Relaxed structures from a DFT study of interstitial C at the coincidence interface of B20 CoSi(001) with bcc Ta(110)

They can include metastable forms and reference structures, such as a clean host or a free molecule. Learned potentials proposed many of the starting structures, and made any amorphous part.

A periodic cell (CCo72Si72Ta60), relaxed in r2SCAN with the first 39 atoms held:
205
Lattice="8.7644 0 0 -4.3822 13.1466 0 -0.8282 -0.6811 22.8936" pbc="T T T"
Ta 6.814 1.23 19.333
Ta 3.39 11.872 19.344
Ta 4.036 1.223 19.433
Ta 3.067 3.836 19.439
Ta -1.591 9.248 19.395
Ta 0.177 3.867 19.543
Ta 2.211 6.533 19.49
Ta -0.606 6.578 19.518
Ta 4.35 9.303 19.473
Ta -2.513 11.923 19.539
Ta 1.364 9.167 19.638
Ta 0.454 11.748 19.551
Ta 1.081 1.313 19.651
Ta 6.048 3.891 19.733
Ta 5.11 6.6 19.804
Co 3.717 -0.098 21.542
Co -0.499 -0.012 21.451
Si -1.279 2.252 21.52
Si 2.817 10.682 21.502
Si -1.36 10.786 21.539
Si 2.891 2.192 21.569
Co 3.928 4.419 21.622
Co 3.657 8.494 21.63
Co -0.564 8.584 21.593
Co -0.596 4.449 21.699
Si 6.008 -0.083 21.807
Si -1.608 6.481 21.771
Si 2.978 6.429 21.852
Si -2.849 8.643 21.866
Si 1.578 -0.127 22.225
Co 5.139 2.089 22.169
Si 1.641 4.307 22.166
Co -3.723 10.828 22.197
Co 0.769 2.182 22.435
Si 5.997 4.259 22.443
Co 0.708 6.452 22.447
Si 1.542 8.58 22.363
Co 0.722 10.879 22.38
Co 5.092 6.525 22.614
Co 8.105 1.846 0.708
Co -0.682 10.574 0.745
Si -4.165 12.853 0.736
Co 3.76 1.863 0.767
Co 3.743 10.607 0.788
Si 0.232 12.838 0.825
Si 0.238 4.084 0.911
Si 4.653 4.051 0.859
Co 3.735 6.155 0.94
Si 0.205 8.452 0.903
Co -0.652 6.236 0.954
Si 4.607 8.467 0.977
Si 1.596 1.875 1.62
Si 5.995 1.86 1.553
Si -2.797 10.643 1.577
Si 1.581 10.654 1.634
Co -1.93 12.781 1.645
Co 6.842 3.998 1.746
Si 1.591 6.241 1.712
Co 2.489 12.784 1.689
Co 2.495 4 1.757
Si 5.978 6.25 1.779
Co -1.902 8.405 1.814
Co 2.45 8.396 1.76
Co 0.276 0.563 2.937
Co 4.663 0.567 2.951
Si -0.591 2.681 3.035
Si 3.802 2.687 3.05
Co 0.272 9.343 3.01
Co 4.656 9.346 3.031
Si -0.61 11.476 2.994
Si 3.788 11.484 3.012
Co 0.282 4.918 3.057
Co 4.664 4.905 3.053
Si -0.595 7.081 3.123
Si 3.775 7.07 3.107
Si 2.419 0.518 3.816
Si 6.806 0.521 3.824
Co 1.544 2.737 3.917
Co 5.933 2.735 3.921
Si 2.426 4.862 3.907
Si 6.807 4.857 3.914
Si -1.977 9.278 3.879
Si 2.404 9.273 3.866
Co -2.841 11.532 3.874
Co 1.534 11.528 3.88
Co 1.55 7.106 3.955
Co 5.918 7.107 3.97
Co -0.644 10.606 5.148
Co -0.645 1.829 5.199
Co 3.729 1.828 5.194
Co -0.647 6.182 5.234
Co 3.738 6.183 5.237
Si 0.219 8.434 5.234
Si 4.598 8.442 5.24
Co 3.726 10.604 5.152
Si -4.158 12.847 5.209
Si 0.23 12.859 5.204
Si 0.234 4.045 5.291
Si 4.611 4.041 5.297
Si -2.793 10.64 5.988
Si 1.588 10.642 6.013
Si 1.596 1.883 6.079
Si 5.983 1.877 6.069
Si 1.601 6.229 6.096
Si 5.976 6.228 6.111
Co -1.915 8.356 6.091
Co 2.471 8.381 6.087
Co -1.919 12.816 6.059
Co 2.464 12.79 6.07
Co 2.468 3.991 6.175
Co 6.853 4.004 6.164
Co 0.29 9.289 7.322
Co 4.664 9.325 7.327
Si -0.576 11.496 7.323
Co 0.274 0.562 7.365
Co 4.643 0.582 7.369
Co 0.281 4.928 7.437
Co 4.679 4.923 7.445
Si 3.754 11.439 7.4
Si -0.576 2.71 7.513
Si 3.763 2.683 7.55
Si -0.608 7.028 7.512
Si 3.813 7.091 7.478
Si -1.962 9.234 8.149
Co -2.853 11.504 8.142
Si 2.447 0.512 8.244
Si 6.786 0.484 8.227
Si 2.436 9.278 8.175
Co 1.52 11.533 8.206
Co 5.921 2.695 8.33
Si -1.929 4.878 8.334
Si 2.406 4.866 8.333
Co 1.563 7.09 8.292
Co 1.535 2.737 8.42
Co 5.934 7.141 8.372
Co -0.63 10.576 9.354
Co -0.628 1.733 9.611
Co 3.773 6.203 9.605
Si 0.229 8.404 9.617
Co 3.811 10.483 9.586
Si -4.126 12.759 9.577
Co 3.736 1.746 9.783
Si 4.611 4.003 9.772
Co -0.6 6.136 9.834
Si 0.234 12.748 9.926
Si 4.668 8.388 10.11
Si -2.693 10.534 10.134
Si 0.274 3.981 10.214
Si 1.388 10.503 10.227
Co 2.386 8.483 10.326
Co -1.984 12.595 10.306
Si 6.049 1.705 10.43
Co 2.512 12.6 10.397
Si 1.5 1.63 10.489
Co 6.742 3.935 10.45
Si 5.93 6.197 10.464
Si 1.726 6.321 10.486
Co -1.818 8.502 10.453
Co 2.541 4.021 10.558
C 3.871 11.55 11.214
Ta -0.629 10.55 12.187
Ta 0.325 7.868 12.342
Ta 0.139 0.027 12.394
Ta -0.844 2.599 12.434
Ta 4.133 5.278 12.355
Ta 3.034 0.146 12.488
Ta 4.962 2.767 12.496
Ta 3.252 7.831 12.505
Ta -3.499 10.382 12.476
Ta 2.418 10.521 12.483
Ta 5.842 0.112 12.553
Ta -1.644 5.191 12.579
Ta -2.626 7.755 12.62
Ta 2.098 2.735 12.682
Ta 1.131 5.235 12.66
Ta 1.067 1.31 14.846
Ta 4.01 1.331 14.842
Ta 6.909 1.342 14.831
Ta -1.545 9.237 14.773
Ta 1.346 9.18 14.77
Ta 4.269 9.195 14.842
Ta -2.451 11.836 14.77
Ta 0.441 11.794 14.759
Ta 3.395 11.848 14.813
Ta 0.155 3.944 14.913
Ta 3.142 3.996 14.918
Ta 6.021 3.957 14.909
Ta -0.691 6.603 14.868
Ta 2.206 6.59 14.909
Ta 5.124 6.554 14.895
Ta 0.066 0.007 17.128
Ta 2.951 -0.037 17.126
Ta 5.841 -0.028 17.085
Ta -3.447 10.516 17.132
Ta -0.54 10.528 17.098
Ta 2.354 10.483 17.141
Ta -0.859 2.614 17.158
Ta 2.065 2.594 17.187
Ta 5.009 2.655 17.217
Ta 1.193 5.271 17.2
Ta -2.607 7.854 17.195
Ta 0.328 7.917 17.192
Ta 3.248 7.894 17.201
Ta -1.718 5.238 17.269
Ta 4.155 5.301 17.27

A periodic cell (CCo72Si72Ta60), relaxed in r2SCAN with the first 39 atoms held:
205
Lattice="8.7644 0 0 -4.3822 13.1466 0 -0.8282 -0.6811 22.8936" pbc="T T T"
Ta 6.814 1.23 19.333
Ta 3.39 11.872 19.344
Ta 4.036 1.223 19.433
Ta 3.067 3.836 19.439
Ta -1.591 9.248 19.395
Ta 0.177 3.867 19.543
Ta 2.211 6.533 19.49
Ta -0.606 6.578 19.518
Ta 4.35 9.303 19.473
Ta -2.513 11.923 19.539
Ta 1.364 9.167 19.638
Ta 0.454 11.748 19.551
Ta 1.081 1.313 19.651
Ta 6.048 3.891 19.733
Ta 5.11 6.6 19.804
Co 3.717 -0.098 21.542
Co -0.499 -0.012 21.451
Si -1.279 2.252 21.52
Si 2.817 10.682 21.502
Si -1.36 10.786 21.539
Si 2.891 2.192 21.569
Co 3.928 4.419 21.622
Co 3.657 8.494 21.63
Co -0.564 8.584 21.593
Co -0.596 4.449 21.699
Si 6.008 -0.083 21.807
Si -1.608 6.481 21.771
Si 2.978 6.429 21.852
Si -2.849 8.643 21.866
Si 1.578 -0.127 22.225
Co 5.139 2.089 22.169
Si 1.641 4.307 22.166
Co -3.723 10.828 22.197
Co 0.769 2.182 22.435
Si 5.997 4.259 22.443
Co 0.708 6.452 22.447
Si 1.542 8.58 22.363
Co 0.722 10.879 22.38
Co 5.092 6.525 22.614
Co 8.108 1.853 0.708
Co -0.68 10.579 0.745
Si -4.162 12.859 0.734
Co 3.762 1.869 0.766
Co 3.745 10.612 0.787
Si 0.235 12.845 0.822
Si 0.241 4.093 0.911
Si 4.656 4.059 0.86
Co 3.737 6.163 0.942
Si 0.207 8.457 0.903
Co -0.65 6.242 0.955
Si 4.61 8.473 0.976
Si 1.6 1.887 1.619
Si 5.998 1.872 1.55
Si -2.794 10.651 1.574
Si 1.584 10.662 1.632
Co -1.927 12.792 1.643
Co 6.844 4.011 1.748
Si 1.594 6.252 1.714
Co 2.492 12.795 1.684
Co 2.497 4.013 1.757
Si 5.981 6.262 1.782
Co -1.899 8.414 1.814
Co 2.452 8.404 1.761
Co 0.28 0.578 2.931
Co 4.667 0.581 2.946
Si -0.586 2.697 3.032
Si 3.807 2.702 3.047
Co 0.277 9.353 3.008
Co 4.661 9.357 3.03
Si -0.604 11.489 2.988
Si 3.793 11.497 3.005
Co 0.286 4.934 3.058
Co 4.667 4.92 3.055
Si -0.59 7.095 3.125
Si 3.78 7.084 3.11
Si 2.426 0.536 3.809
Si 6.811 0.54 3.815
Co 1.549 2.757 3.912
Co 5.937 2.754 3.917
Si 2.431 4.883 3.909
Si 6.812 4.878 3.916
Si -1.97 9.293 3.878
Si 2.409 9.288 3.866
Co -2.836 11.548 3.865
Co 1.539 11.544 3.871
Co 1.554 7.125 3.96
Co 5.925 7.126 3.976
Co -0.637 10.626 5.141
Co 3.732 10.623 5.144
Co -0.639 1.853 5.193
Co 3.738 1.851 5.191
Co -0.641 6.206 5.241
Co 3.743 6.208 5.246
Si 0.225 8.456 5.239
Si 4.604 8.462 5.245
Si -4.151 12.868 5.196
Si 0.237 12.879 5.194
Si 0.242 4.071 5.291
Si 4.617 4.065 5.297
Si -2.786 10.659 5.975
Si 1.598 10.664 6.002
Co -1.91 12.839 6.044
Si 1.605 1.908 6.067
Si 5.986 1.901 6.061
Si 1.608 6.26 6.108
Si 5.984 6.256 6.123
Co -1.908 8.383 6.103
Co 2.476 8.408 6.098
Co 2.47 12.815 6.052
Co 2.471 4.021 6.177
Co 6.86 4.032 6.161
Co 0.284 0.587 7.345
Co 0.298 9.338 7.324
Co 4.669 9.36 7.325
Si -0.574 11.518 7.318
Co 4.646 0.595 7.366
Co 4.68 4.945 7.447
Si 3.761 11.47 7.386
Si -0.568 2.739 7.495
Si 3.767 2.702 7.537
Co 0.286 4.962 7.451
Si -0.602 7.064 7.519
Si 3.826 7.127 7.487
Co -2.841 11.53 8.112
Si 2.442 0.533 8.232
Si 6.799 0.522 8.196
Si -1.968 9.267 8.171
Si 2.452 9.305 8.194
Co 1.541 11.56 8.202
Co 5.926 2.722 8.318
Si -1.924 4.9 8.331
Si 2.418 4.898 8.336
Co 1.565 7.127 8.317
Co 1.544 2.764 8.406
Co 5.943 7.165 8.392
Co -0.639 10.632 9.372
Si -4.154 12.769 9.539
Co -0.63 1.775 9.584
Co 3.786 6.241 9.614
Si 0.278 8.534 9.591
Co 3.738 10.565 9.595
Co 3.72 1.757 9.782
Si 4.604 3.984 9.758
Co -0.551 6.146 9.844
Si 0.223 12.791 9.844
Si -2.773 10.592 10.115
Si 0.291 3.953 10.174
Si 4.652 8.488 10.255
Si 1.428 10.637 10.27
Co -2.013 12.612 10.301
Si 6.047 1.717 10.417
Si 5.876 6.122 10.434
Co 2.37 8.544 10.368
Co 2.52 12.677 10.357
Si 1.478 1.626 10.466
Co 6.738 3.939 10.461
Co 2.553 4.035 10.549
Si 1.776 6.337 10.515
Co -1.773 8.596 10.453
C -1.379 6.965 11.37
Ta -0.608 10.539 12.206
Ta 0.046 -0.07 12.283
Ta 0.299 7.806 12.326
Ta -0.8 2.538 12.402
Ta 4.116 5.245 12.385
Ta 5.833 0.048 12.495
Ta 3.003 0.107 12.479
Ta 4.966 2.729 12.508
Ta 3.214 7.78 12.541
Ta -3.521 10.435 12.482
Ta 2.438 10.478 12.509
Ta -1.682 5.218 12.612
Ta 2.107 2.692 12.655
Ta 1.122 5.163 12.657
Ta -2.764 7.854 12.72
Ta 0.456 11.763 14.743
Ta 1.046 1.267 14.796
Ta 4.007 1.293 14.826
Ta 6.906 1.306 14.797
Ta -1.539 9.214 14.803
Ta 1.359 9.153 14.799
Ta -2.448 11.814 14.766
Ta 3.4 11.826 14.769
Ta 0.149 3.895 14.911
Ta 6.016 3.917 14.914
Ta 3.128 3.955 14.909
Ta 2.19 6.546 14.927
Ta 5.102 6.509 14.942
Ta -0.703 6.555 14.94
Ta 4.267 9.181 14.856
Ta 2.951 -0.052 17.115
Ta 0.062 -0.006 17.108
Ta 5.842 -0.041 17.074
Ta -3.444 10.513 17.135
Ta -0.528 10.515 17.1
Ta 2.365 10.479 17.137
Ta -0.859 2.588 17.151
Ta 2.058 2.566 17.179
Ta 5.003 2.629 17.213
Ta 1.185 5.242 17.205
Ta -2.612 7.841 17.215
Ta 0.331 7.901 17.209
Ta 3.248 7.877 17.214
Ta -1.723 5.214 17.285
Ta 4.153 5.27 17.278

A periodic cell (Co72Si72Ta60), relaxed in r2SCAN with the first 39 atoms held:
204
Lattice="8.7644 0 0 -4.3822 13.1466 0 -0.8282 -0.6811 22.8936" pbc="T T T"
Ta 6.814 1.23 19.333
Ta 3.39 11.872 19.344
Ta 4.036 1.223 19.433
Ta 3.067 3.836 19.439
Ta -1.591 9.248 19.395
Ta 0.177 3.867 19.543
Ta 2.211 6.533 19.49
Ta -0.606 6.578 19.518
Ta 4.35 9.303 19.473
Ta -2.513 11.923 19.539
Ta 1.364 9.167 19.638
Ta 0.454 11.748 19.551
Ta 1.081 1.313 19.651
Ta 6.048 3.891 19.733
Ta 5.11 6.6 19.804
Co 3.717 -0.098 21.542
Co -0.499 -0.012 21.451
Si -1.279 2.252 21.52
Si 2.817 10.682 21.502
Si -1.36 10.786 21.539
Si 2.891 2.192 21.569
Co 3.928 4.419 21.622
Co 3.657 8.494 21.63
Co -0.564 8.584 21.593
Co -0.596 4.449 21.699
Si 6.008 -0.083 21.807
Si -1.608 6.481 21.771
Si 2.978 6.429 21.852
Si -2.849 8.643 21.866
Si 1.578 -0.127 22.225
Co 5.139 2.089 22.169
Si 1.641 4.307 22.166
Co -3.723 10.828 22.197
Co 0.769 2.182 22.435
Si 5.997 4.259 22.443
Co 0.708 6.452 22.447
Si 1.542 8.58 22.363
Co 0.722 10.879 22.38
Co 5.092 6.525 22.614
Co 8.106 1.852 0.71
Co -0.681 10.578 0.747
Si -4.163 12.858 0.737
Co 3.761 1.868 0.768
Co 3.744 10.611 0.789
Si 0.234 12.844 0.826
Si 0.239 4.091 0.913
Si 4.654 4.058 0.862
Co 3.735 6.161 0.943
Si 0.206 8.457 0.905
Co -0.652 6.241 0.957
Si 4.609 8.472 0.979
Si 1.598 1.885 1.622
Si 5.996 1.87 1.555
Si -2.795 10.65 1.578
Si 1.582 10.661 1.635
Co -1.929 12.79 1.648
Si 1.592 6.251 1.716
Co 2.49 12.793 1.69
Co 2.495 4.01 1.761
Co 6.843 4.009 1.751
Si 5.979 6.26 1.784
Co -1.901 8.413 1.818
Co 2.451 8.404 1.764
Co 0.277 0.576 2.937
Co 4.664 0.579 2.952
Si -0.589 2.695 3.039
Co 0.274 9.353 3.013
Co 4.659 9.357 3.034
Si -0.607 11.487 2.996
Si 3.79 11.495 3.012
Si 3.804 2.7 3.053
Co 0.283 4.932 3.062
Co 4.665 4.918 3.059
Si -0.593 7.094 3.129
Si 3.777 7.082 3.113
Si 2.422 0.533 3.817
Si 6.807 0.537 3.824
Co 1.545 2.755 3.92
Co 5.934 2.752 3.925
Si 2.428 4.88 3.913
Si 6.808 4.875 3.921
Si -1.973 9.291 3.884
Si 2.406 9.286 3.871
Co -2.839 11.545 3.873
Co 1.535 11.542 3.88
Co 1.55 7.124 3.964
Co 5.92 7.124 3.978
Co 3.733 1.847 5.199
Co -0.644 1.85 5.202
Co -0.647 6.203 5.245
Co 3.737 6.205 5.25
Si 0.222 8.453 5.249
Co -0.641 10.622 5.151
Co 3.728 10.621 5.152
Si -4.154 12.865 5.206
Si 0.233 12.875 5.205
Si 0.236 4.068 5.298
Si 4.613 4.063 5.305
Si 4.599 8.459 5.251
Si -2.79 10.655 5.986
Si 1.592 10.659 6.014
Si 1.601 1.906 6.079
Si 5.981 1.899 6.072
Si 1.602 6.257 6.112
Si 5.979 6.254 6.128
Co -1.911 8.379 6.105
Co 2.471 8.405 6.104
Co -1.914 12.834 6.057
Co 2.467 12.811 6.064
Co 2.47 4.017 6.183
Co 6.852 4.031 6.172
Co 0.296 9.326 7.341
Co 4.661 9.355 7.332
Si -0.578 11.511 7.333
Co 0.279 0.585 7.357
Co 4.641 0.594 7.378
Co 0.282 4.96 7.447
Si 3.757 11.463 7.4
Si -0.574 2.741 7.508
Co 4.676 4.951 7.457
Si -0.61 7.059 7.536
Si 3.815 7.122 7.498
Si 3.76 2.704 7.553
Co -2.846 11.518 8.13
Si 2.437 0.529 8.244
Si 6.794 0.518 8.208
Si -1.968 9.26 8.169
Si 2.445 9.301 8.206
Co 1.536 11.552 8.213
Co 5.916 2.724 8.329
Si 2.408 4.899 8.343
Co 1.557 7.131 8.32
Co 1.536 2.763 8.417
Si -1.932 4.902 8.351
Co 5.932 7.169 8.391
Co -0.646 10.61 9.382
Si -4.158 12.764 9.548
Co -0.636 1.775 9.595
Co 3.771 6.24 9.628
Co 3.742 10.556 9.617
Si 0.224 8.46 9.657
Co 3.718 1.761 9.79
Si 4.604 4.025 9.776
Co -0.608 6.159 9.85
Si 0.218 12.78 9.857
Si -2.763 10.564 10.14
Si 0.264 3.994 10.217
Si 4.641 8.466 10.252
Si 1.414 10.607 10.269
Co -2.014 12.6 10.304
Si 6.039 1.714 10.419
Co 2.36 8.533 10.368
Co 2.511 12.664 10.366
Si 1.474 1.626 10.47
Co 6.729 3.942 10.473
Si 5.925 6.228 10.481
Si 1.72 6.346 10.5
Co -1.832 8.535 10.47
Co 2.534 4.039 10.556
Ta -0.61 10.512 12.204
Ta 0.052 -0.096 12.28
Ta -0.818 2.53 12.419
Ta 4.152 5.248 12.366
Ta 0.334 7.846 12.365
Ta 5.84 0.043 12.502
Ta 3.004 0.101 12.477
Ta 4.958 2.734 12.498
Ta 3.249 7.783 12.536
Ta -3.502 10.357 12.506
Ta 2.461 10.464 12.499
Ta -1.637 5.175 12.583
Ta -2.624 7.761 12.643
Ta 2.1 2.698 12.658
Ta 1.138 5.207 12.659
Ta 0.454 11.76 14.745
Ta 1.046 1.266 14.791
Ta 4.007 1.292 14.82
Ta 6.899 1.307 14.805
Ta -1.529 9.21 14.803
Ta 1.361 9.151 14.788
Ta -2.45 11.806 14.767
Ta 3.398 11.823 14.764
Ta 0.157 3.905 14.903
Ta 6.026 3.927 14.9
Ta 3.142 3.957 14.906
Ta 5.13 6.524 14.906
Ta -0.684 6.567 14.878
Ta 2.211 6.555 14.92
Ta 4.273 9.177 14.856
Ta 2.952 -0.05 17.115
Ta 0.064 -0.005 17.105
Ta 5.843 -0.04 17.073
Ta -0.857 2.591 17.148
Ta -3.442 10.509 17.134
Ta -0.529 10.517 17.104
Ta 2.365 10.477 17.136
Ta 2.06 2.571 17.176
Ta 5.006 2.635 17.206
Ta 1.194 5.248 17.199
Ta -2.605 7.84 17.204
Ta 0.332 7.902 17.198
Ta 3.253 7.878 17.209
Ta -1.716 5.215 17.269
Ta 4.157 5.28 17.27

A slab (CCo72Si72Ta60, net moment 0.4 μB), relaxed in r2SCAN with the first 39 atoms held:
205
Lattice="8.7644 0 0 -4.3822 13.1466 0 0 0 33.8" pbc="T T F"
Ta 6.814 1.23 13.277
Ta -1.591 9.248 13.339
Ta 3.39 11.872 13.288
Ta 4.036 1.223 13.378
Ta 3.067 3.836 13.383
Ta 2.211 6.533 13.435
Ta 4.35 9.303 13.417
Ta 0.177 3.867 13.487
Ta -0.606 6.578 13.462
Ta 0.454 11.748 13.495
Ta -2.513 11.923 13.483
Ta 1.081 1.313 13.595
Ta 1.364 9.167 13.582
Ta 6.048 3.891 13.677
Ta 5.11 6.6 13.748
Si 2.817 10.682 15.446
Co 3.883 13.135 15.395
Si 2.891 2.192 15.513
Si 7.485 2.252 15.464
Co -0.564 8.584 15.537
Si -1.36 10.786 15.483
Co -0.665 13.049 15.486
Co -0.596 4.449 15.643
Co 3.928 4.419 15.566
Co 3.657 8.494 15.574
Si -1.608 6.481 15.715
Si 2.978 6.429 15.796
Si -2.849 8.643 15.81
Si 1.626 13.064 15.751
Co 5.139 2.089 16.113
Si 1.641 4.307 16.11
Co 5.041 10.828 16.141
Si -2.804 13.02 16.169
Si 1.542 8.58 16.307
Co 0.722 10.879 16.324
Co 0.769 2.182 16.38
Si 5.997 4.259 16.387
Co 0.708 6.452 16.391
Co 5.092 6.525 16.558
C 0.473 11.811 6.165
Ta 6.115 0.286 6.408
Ta -0.789 10.194 6.422
Ta 0.143 0.016 6.477
Ta -0.796 2.665 6.523
Ta 2.128 2.656 6.527
Ta 4.979 2.741 6.525
Ta 0.344 7.735 6.536
Ta 3.205 7.837 6.541
Ta 6.128 7.815 6.54
Ta 5.174 10.443 6.493
Ta 2.241 10.541 6.497
Ta -1.286 13.093 6.489
Ta -1.718 5.247 6.568
Ta 1.209 5.219 6.553
Ta 4.126 5.272 6.566
Ta 0.467 11.804 8.626
Ta 1.118 1.305 8.734
Ta 4.019 1.318 8.749
Ta -2.449 11.794 8.7
Ta 3.396 11.834 8.704
Ta 6.962 1.364 8.797
Ta 0.197 3.924 8.824
Ta 3.127 3.942 8.836
Ta 6.03 3.957 8.85
Ta 2.209 6.556 8.833
Ta -1.637 9.125 8.827
Ta 1.311 9.162 8.758
Ta 4.221 9.169 8.772
Ta -0.708 6.536 8.864
Ta 5.137 6.558 8.851
Ta -0.543 10.514 11.049
Ta 1.468 13.106 11.02
Ta 0.082 0.006 11.057
Ta -0.839 2.612 11.104
Ta 2.078 2.574 11.117
Ta 1.205 5.242 11.142
Ta -3.467 10.51 11.079
Ta 2.343 10.487 11.082
Ta -1.411 13.097 11.053
Ta 5.018 2.632 11.157
Ta -1.72 5.217 11.222
Ta 4.151 5.28 11.211
Ta 6.141 7.834 11.17
Ta 0.325 7.89 11.158
Ta 3.239 7.886 11.155
Co 7.272 1.153 17.548
Co 2.925 1.188 17.607
Co -1.519 9.894 17.591
Co 2.903 9.937 17.632
Si 3.778 12.169 17.578
Si -0.595 3.413 17.744
Si 3.826 3.376 17.693
Si -0.619 7.78 17.744
Si -0.61 12.158 17.661
Co 2.9 5.479 17.78
Co -1.491 5.571 17.795
Si 3.768 7.794 17.814
Si 5.158 1.189 18.397
Si 5.133 9.98 18.428
Si 0.764 1.192 18.46
Si 0.743 9.974 18.483
Co -2.761 12.104 18.497
Co 1.662 12.099 18.534
Co 1.665 3.324 18.594
Co 6.014 3.325 18.583
Si 0.757 5.583 18.553
Si 5.144 5.581 18.623
Co 1.617 7.734 18.612
Co 6.027 7.738 18.662
Co -0.544 13.03 19.794
Co 3.818 13.032 19.776
Si 2.972 2.007 19.886
Si 7.339 2.008 19.871
Co 3.827 4.237 19.881
Co -0.544 4.252 19.885
Si 2.943 6.41 19.946
Co -0.569 8.679 19.861
Co 3.835 8.68 19.879
Si -1.444 10.803 19.858
Si 2.959 10.806 19.879
Si -1.42 6.422 19.965
Co 0.711 2.057 20.744
Si 1.593 4.203 20.737
Si 5.977 4.197 20.741
Si -2.805 8.624 20.75
Si 1.574 8.613 20.73
Co 0.704 10.852 20.74
Co 5.095 10.861 20.746
Si -2.793 12.981 20.669
Si 1.587 12.987 20.679
Co 5.102 2.063 20.753
Co 0.715 6.462 20.801
Co 5.083 6.466 20.808
Co 2.904 1.144 22.028
Co 7.289 1.149 22.028
Co -1.478 9.942 22.04
Co 2.899 9.935 22.033
Si -0.6 3.382 22.104
Si 3.781 3.383 22.106
Co -1.482 5.533 22.068
Co 2.903 5.533 22.07
Si -0.608 7.793 22.111
Si 3.77 7.79 22.117
Si -0.606 12.167 22.072
Si 3.776 12.17 22.074
Si 0.768 1.201 22.893
Si 5.151 1.201 22.895
Si 0.766 5.588 22.926
Si 5.148 5.587 22.93
Si 0.761 9.982 22.901
Si 5.142 9.985 22.901
Co -2.747 12.119 22.948
Co 1.635 12.117 22.946
Co 1.634 3.343 22.969
Co 6.018 3.343 22.972
Co 1.631 7.742 22.975
Co 6.016 7.742 22.978
Co -0.546 4.275 24.247
Co 3.837 4.273 24.249
Co -0.547 8.669 24.245
Co 3.836 8.67 24.244
Co -0.547 13.043 24.226
Co 3.836 13.042 24.229
Si 2.947 2.029 24.304
Si 7.33 2.029 24.305
Si -1.437 6.42 24.321
Si 2.945 6.42 24.32
Si -1.439 10.806 24.305
Si 2.944 10.806 24.303
Co 0.699 2.057 25.129
Co 5.081 2.056 25.129
Si 1.581 4.211 25.129
Si 5.963 4.211 25.131
Co 0.698 6.443 25.142
Co 5.08 6.443 25.143
Si -2.805 8.601 25.13
Si 1.577 8.601 25.128
Co 0.697 10.83 25.128
Co 5.079 10.83 25.129
Si -2.803 12.98 25.114
Si 1.579 12.979 25.114
Co 2.94 1.126 26.406
Co 7.322 1.126 26.406
Co -1.442 5.51 26.419
Co 2.94 5.51 26.418
Co -1.444 9.898 26.41
Co 2.938 9.898 26.409
Si -0.57 3.36 26.674
Si 3.812 3.361 26.674
Si -0.573 7.75 26.678
Si 3.809 7.751 26.678
Si -0.571 12.13 26.671
Si 3.812 12.131 26.67
Co -2.765 12.071 27.244
Co 1.618 12.071 27.244
Si 0.798 1.129 27.291
Si 5.18 1.128 27.291
Co 1.618 3.301 27.251
Co 6 3.3 27.251
Si 0.798 5.511 27.302
Si 5.18 5.511 27.302
Co 1.615 7.689 27.253
Co 5.997 7.689 27.254
Si 0.796 9.9 27.294
Si 5.178 9.899 27.294
